Relaxed structures: RhGe on ZnS(110)

The contact is strained to fit the semiconductor's face, in one or more orientations, and the learned potential PET-MAD chose the terminations. DFT then relaxed each cell, with the semiconductor's middle held.

A periodic cell with two interfaces (Ge20Rh20S26Zn26), relaxed in r2SCAN:
92
Lattice="0 5.388 0 -7.6198 0 0 -3.2581 2.7172 39.8934" pbc="T T T"
Zn -5.715 2.694 0
Zn -1.905 2.694 0
S -3.81 4.041 0
S 0 4.041 0
S -5.715 1.347 1.905
S -1.905 1.347 1.905
Zn -7.62 5.388 1.905
Zn -3.81 5.388 1.905
Zn -5.715 2.694 3.81
Zn -1.905 2.694 3.81
S -7.62 4.041 3.81
S -3.81 4.041 3.81
S -5.708 1.358 5.738
S -1.899 1.359 5.74
Zn -7.615 5.399 5.707
Zn -3.802 5.399 5.703
S -7.613 4.036 7.602
S -3.794 4.046 7.6
Zn -5.7 2.705 7.668
Zn -1.896 2.687 7.684
Zn -7.608 5.414 9.456
Zn -3.786 5.451 9.452
S -5.712 1.359 9.593
S -1.877 1.375 9.63
S -3.81 3.919 11.207
S -7.59 4.027 11.346
Zn -5.688 2.454 11.718
Zn -1.871 2.614 11.745
Ge -3.915 5.026 13.219
Ge -7.766 5.531 13.205
Rh -2.237 1.262 13.941
Rh -5.634 1.223 13.998
Rh -6.077 3.921 13.97
Rh -1.781 3.951 14.255
Ge -3.954 2.835 14.816
Ge -7.706 2.311 14.883
Ge -5.609 4.979 16.078
Ge -1.783 5.513 16.138
Rh -3.922 1.225 16.795
Rh -7.726 3.883 16.869
Rh -7.289 1.192 17.075
Rh -3.482 3.905 17.069
Ge -1.808 2.285 17.902
Ge -5.607 2.816 17.895
Ge -3.546 5.532 19.023
Ge -7.344 4.937 19.059
Rh -5.69 6.595 19.849
Rh -1.89 3.893 19.864
Rh -5.205 3.901 20.093
Rh -9.003 6.586 20.074
Ge -3.548 2.245 20.873
Ge -7.348 2.84 20.911
Ge -9.072 4.984 22.032
Ge -5.272 5.515 22.042
Rh -3.59 3.892 22.857
Rh -7.398 6.604 22.865
Rh -6.955 3.925 23.136
Rh -3.152 6.584 23.063
Ge -5.267 2.292 23.844
Ge -9.095 2.83 23.781
Ge -3.146 5.013 25.041
Ge -6.898 5.538 25.11
Rh -9.07 6.655 25.657
Rh -5.218 3.926 25.918
Rh -4.774 6.625 25.947
Rh -8.616 3.965 25.972
Ge -6.937 2.344 26.698
Ge -3.085 2.846 26.712
Zn -5.171 5.163 28.192
Zn -8.984 5.324 28.162
S -3.266 6.735 28.566
S -7.046 6.628 28.708
S -8.984 4.087 30.275
S -5.148 4.071 30.314
Zn -3.252 2.74 30.449
Zn -7.075 2.778 30.454
Zn -8.969 5.403 32.216
Zn -5.165 5.421 32.232
S -3.253 6.749 32.3
S -7.072 6.76 32.302
Zn -7.069 2.728 34.194
Zn -3.256 2.728 34.19
S -8.972 4.075 34.157
S -5.163 4.073 34.16
Zn -8.973 5.411 36.084
Zn -5.163 5.411 36.084
S -7.068 6.758 36.084
S -3.258 6.758 36.084
Zn -7.068 2.717 37.989
Zn -3.258 2.717 37.989
S -8.973 4.064 37.989
S -5.163 4.064 37.989

A periodic cell with two interfaces (Ge36Rh36S52Zn52), relaxed in r2SCAN:
176
Lattice="7.6198 5.388 0 -7.6198 5.388 0 1.6684 4.2161 38.2382" pbc="T T T"
Zn -1.905 2.694 0
Zn 1.905 2.694 0
S -3.81 4.041 0
S 0 4.041 0
S 3.81 4.041 0
Zn -1.905 8.082 0
Zn 1.905 8.082 0
S 0 9.429 0
Zn -3.81 5.388 1.905
Zn 0 5.388 1.905
Zn 3.81 5.388 1.905
S -5.715 6.735 1.905
S -1.905 6.735 1.905
S 1.905 6.735 1.905
S 5.715 6.735 1.905
Zn 0 10.776 1.905
Zn -1.905 2.694 3.81
Zn 1.905 2.694 3.81
S -3.81 4.041 3.81
S 0 4.041 3.81
S 3.81 4.041 3.81
Zn -1.905 8.082 3.81
Zn 1.905 8.082 3.81
S 0 9.429 3.81
Zn -3.818 5.372 5.736
Zn -0.001 5.389 5.715
Zn 3.808 5.379 5.726
S -5.713 6.729 5.718
S -1.919 6.727 5.722
S 1.904 6.737 5.724
S 5.705 6.742 5.722
Zn -0.013 10.784 5.703
Zn -1.918 2.724 7.617
Zn 1.952 2.668 7.64
S 0.027 4.006 7.594
Zn -1.966 8.061 7.642
Zn 1.887 8.088 7.623
S -0.046 9.398 7.581
S -3.829 4.041 7.669
S 3.796 4.088 7.672
Zn -0.098 10.848 9.364
Zn -0.014 5.334 9.486
S -5.703 6.611 9.497
S -1.916 6.645 9.517
S 5.671 6.827 9.545
Zn 3.77 5.513 9.594
S 1.806 6.784 9.574
Zn -3.791 5.262 9.69
Zn 1.864 2.692 11.244
S 3.818 3.844 11.203
Zn 1.621 8.313 11.277
S 0.037 4.038 11.38
Zn -1.796 8.017 11.373
S -0.195 9.795 11.398
Zn 6.209 7.591 11.749
S 3.644 9.293 11.678
Rh 4.43 7.902 13.525
Rh -4.332 8.727 13.54
Rh -0.446 11.171 13.467
Rh 0.695 4.917 13.569
Ge 3.098 5.828 13.64
Rh 2.09 9.51 13.62
Rh -1.791 6.895 13.687
Ge 0.61 7.438 13.705
Ge -1.942 9.316 13.887
Ge 0.931 2.493 14.087
Ge -4.174 6.237 14.086
Ge -1.642 4.411 14.201
Ge 6.069 7.171 15.261
Ge 1.028 10.803 15.401
Ge 3.552 9.067 15.49
Ge 1.314 5.821 15.84
Ge 3.858 4.142 15.888
Ge -1.219 7.654 15.969
Rh -0.102 3.784 16.097
Rh 3.689 6.621 16.073
Rh -5.172 7.485 16.082
Rh 1.157 8.335 16.084
Rh -1.319 10.158 16.139
Rh -2.661 5.66 16.183
Rh 2.351 4.641 17.835
Rh 6.137 7.297 17.838
Rh -0.146 6.383 17.854
Rh -2.777 8.257 17.857
Rh 3.6 9.107 17.923
Rh 1.086 10.89 17.857
Ge 0.914 2.601 18.041
Ge -1.602 4.393 18.055
Ge -4.168 6.223 18.064
Ge 3.779 6.674 18.52
Ge 1.254 8.437 18.539
Ge -1.278 10.271 18.589
Ge -1.205 7.684 19.692
Ge -3.746 9.507 19.746
Ge 1.348 5.883 19.751
Ge 6.729 8.179 20.23
Ge 1.692 11.723 20.229
Ge 4.212 9.951 20.256
Rh 1.53 3.454 20.366
Rh -1.012 5.276 20.45
Rh 5.276 6.176 20.42
Rh -3.561 7.054 20.422
Rh 0.292 9.697 20.421
Rh 2.777 7.917 20.451
Rh -1.156 7.818 22.136
Rh 0.169 12.292 22.069
Rh 1.448 5.949 22.19
Rh 5.236 8.784 22.201
Rh -3.664 9.598 22.194
Rh 2.704 10.466 22.224
Ge -1.288 10.303 22.317
Ge 3.843 6.721 22.427
Ge 1.264 8.435 22.403
Ge 1.584 3.489 22.816
Ge -3.51 7.146 22.877
Ge -0.928 5.409 23.016
Ge 6.817 8.21 24.074
Ge 1.654 11.678 24.2
Ge 4.212 10.06 24.279
Ge -0.557 8.759 24.435
Ge 2.06 6.719 24.541
Rh -0.743 11.194 24.58
Rh 4.434 7.562 24.703
Rh -4.568 8.401 24.722
Rh 1.875 9.183 24.742
Ge -3.086 10.406 24.679
Rh 0.723 4.721 24.756
Rh -2.007 6.815 24.761
Zn -3.905 6.636 26.535
S 1.497 3.295 26.556
Zn -0.055 6.483 26.667
Zn -0.226 12.409 26.789
S 5.437 8.301 26.927
S -1.981 7.913 26.97
S 1.597 8.284 26.968
Zn 3.544 7.085 27.147
Zn -2.06 9.582 28.632
S 3.485 11.02 28.622
Zn 1.683 4.187 28.706
S 3.61 5.475 28.742
S -0.24 11.018 28.685
S -0.213 5.496 28.791
Zn 1.62 9.665 28.8
Zn 5.409 9.706 28.751
Zn -0.226 6.912 30.619
Zn 3.588 6.887 30.63
S -2.117 8.27 30.591
S 1.683 8.251 30.641
S 5.448 8.284 30.625
Zn -0.27 12.324 30.614
Zn 3.59 12.332 30.572
S 1.666 13.63 30.607
Zn 1.662 4.21 32.512
S 3.574 5.55 32.533
S -0.236 5.564 32.531
Zn -2.135 9.597 32.512
Zn 1.677 9.618 32.53
Zn 5.472 9.615 32.532
S -0.239 10.959 32.515
S 3.577 10.976 32.493
Zn -0.236 6.91 34.428
Zn 3.573 6.91 34.428
S -2.141 8.257 34.428
S 1.668 8.257 34.428
S 5.478 8.257 34.428
Zn -0.236 12.298 34.428
Zn 3.573 12.298 34.428
S 1.668 13.645 34.428
Zn 1.668 4.216 36.333
S -0.236 5.563 36.333
S 3.573 5.563 36.333
Zn -2.141 9.604 36.333
Zn 1.668 9.604 36.333
Zn 5.478 9.604 36.333
S -0.236 10.951 36.333
S 3.573 10.951 36.333

A periodic cell with two interfaces (Ge33Rh35S41Zn40), relaxed in r2SCAN:
149
Lattice="3.8099 5.388 0 -7.6198 5.388 0 1.3114 -0.4521 42.8012" pbc="T T T"
Zn -1.905 2.694 0
Zn 1.905 2.694 0
S -3.81 4.041 0
S 0 4.041 0
Zn -1.905 8.082 0
S -3.81 9.429 0
Zn -3.81 5.388 1.905
Zn 0 5.388 1.905
Zn 3.81 5.388 1.905
S -5.715 6.735 1.905
S -1.905 6.735 1.905
S 1.905 6.735 1.905
Zn -1.905 2.694 3.81
Zn 1.905 2.694 3.81
S -3.81 4.041 3.81
S 0 4.041 3.81
Zn -1.905 8.082 3.81
S -3.81 9.429 3.81
Zn -3.823 5.423 5.675
Zn 0.011 5.376 5.737
Zn 3.818 5.387 5.735
S -1.9 6.727 5.698
S 1.913 6.732 5.721
S -5.721 6.767 5.758
S -3.809 3.998 7.496
Zn -1.894 2.69 7.642
Zn -1.927 8.093 7.596
Zn 1.933 2.692 7.737
S 0.015 4.032 7.661
S -3.809 9.454 7.661
Zn -3.817 5.329 9.344
Zn 0.002 5.458 9.482
S -1.95 6.737 9.464
Zn 3.822 5.399 9.604
S -5.699 6.702 9.641
S 1.923 6.775 9.563
S -3.915 4.063 11.241
S 3.307 4.113 11.463
Zn -1.74 7.767 11.59
Zn -2.44 2.265 11.684
S -0.001 4.757 11.768
Zn -4.667 7.076 11.755
Rh -3.52 5.318 13.247
Rh 1.889 4.816 13.279
Rh -0.421 6.414 13.306
Rh -0.969 3.501 13.395
Rh -3.363 8.644 13.371
Ge -0.621 1.298 14.301
Ge -3.187 3.093 14.279
Ge -5.646 4.974 14.295
Ge -2.452 6.822 14.787
Ge 2.48 3.042 14.975
Ge 0.065 4.888 15.161
Rh 1.184 1.195 16.038
Rh -3.857 4.808 16.116
Rh 2.271 5.277 16.136
Rh -0.351 7.129 16.109
Rh -2.905 8.909 16.134
Rh -1.331 2.984 16.159
Ge -1.704 5.22 17.198
Ge -4.197 6.983 17.184
Ge 0.85 3.366 17.266
Ge 4.051 5.199 17.89
Ge 1.475 6.968 17.884
Ge -1.051 8.795 17.85
Rh 1.584 1.699 18.98
Rh -0.984 3.505 19.009
Rh 1.851 4.785 19.004
Rh -3.513 5.294 18.99
Rh -0.706 6.595 18.981
Rh -3.232 8.386 18.983
Ge -0.617 1.312 20.096
Ge -3.166 3.101 20.09
Ge -5.692 4.89 20.084
Ge 2.56 3.104 20.758
Ge 0.009 4.901 20.764
Ge -2.524 6.688 20.751
Rh 1.207 1.194 21.849
Rh -0.334 7.088 21.845
Rh -2.869 8.885 21.828
Rh -1.328 2.997 21.891
Rh -3.867 4.78 21.857
Rh 2.194 5.309 21.875
Ge -4.215 6.974 22.932
Ge 0.86 3.384 22.981
Ge -1.689 5.189 22.984
Ge 4.036 5.164 23.605
Ge 1.472 7.011 23.645
Ge -1.044 8.784 23.638
Rh 1.613 1.695 24.715
Rh -3.517 5.315 24.723
Rh -0.689 6.599 24.7
Rh -3.251 8.363 24.665
Rh -0.955 3.51 24.805
Rh 1.833 4.795 24.756
Ge -0.589 1.311 25.747
Ge -5.724 4.855 25.788
Ge -3.089 3.215 25.966
Ge 0.031 4.994 26.507
Ge 2.517 3.079 26.565
Ge -2.522 6.663 26.553
Rh -0.331 7.159 27.545
Rh -2.917 8.823 27.504
Rh 1.189 1.148 27.573
Rh -4.061 4.929 27.626
Rh 2.314 5.35 27.615
Rh -0.893 2.924 27.788
Ge -4.24 7.07 28.792
Ge -2.335 4.363 29.063
Ge 0.659 4.399 29.089
S -0.398 1.181 29.238
Zn -5.713 4.54 29.432
S -0.784 6.212 29.647
Zn -4.345 7.674 31.168
Zn -0.583 2.153 31.422
S -2.492 3.516 31.361
S 1.268 3.565 31.35
Zn -0.629 7.609 31.498
S -2.433 9.064 31.475
Zn -2.53 4.951 33.24
S -4.369 6.371 33.185
S -0.605 0.85 33.306
Zn 1.288 4.911 33.265
Zn -6.241 5.005 33.346
S -0.602 6.252 33.355
Zn -4.376 7.645 35.145
Zn -0.612 2.246 35.183
S -2.512 3.6 35.158
S 1.31 3.569 35.17
Zn -0.596 7.633 35.228
S -2.477 9.002 35.209
S -0.601 0.898 37.084
Zn -2.506 4.933 37.084
Zn 1.315 4.922 37.08
Zn -6.303 4.956 37.108
S -4.396 6.3 37.065
S -0.591 6.269 37.104
Zn -0.593 2.242 38.991
S -2.498 3.589 38.991
S 1.311 3.589 38.991
Zn -4.403 7.63 38.991
Zn -0.593 7.63 38.991
S -2.498 8.977 38.991
S -0.593 0.895 40.896
Zn -6.308 4.936 40.896
Zn -2.498 4.936 40.896
Zn 1.311 4.936 40.896
S -4.403 6.283 40.896
S -0.593 6.283 40.896
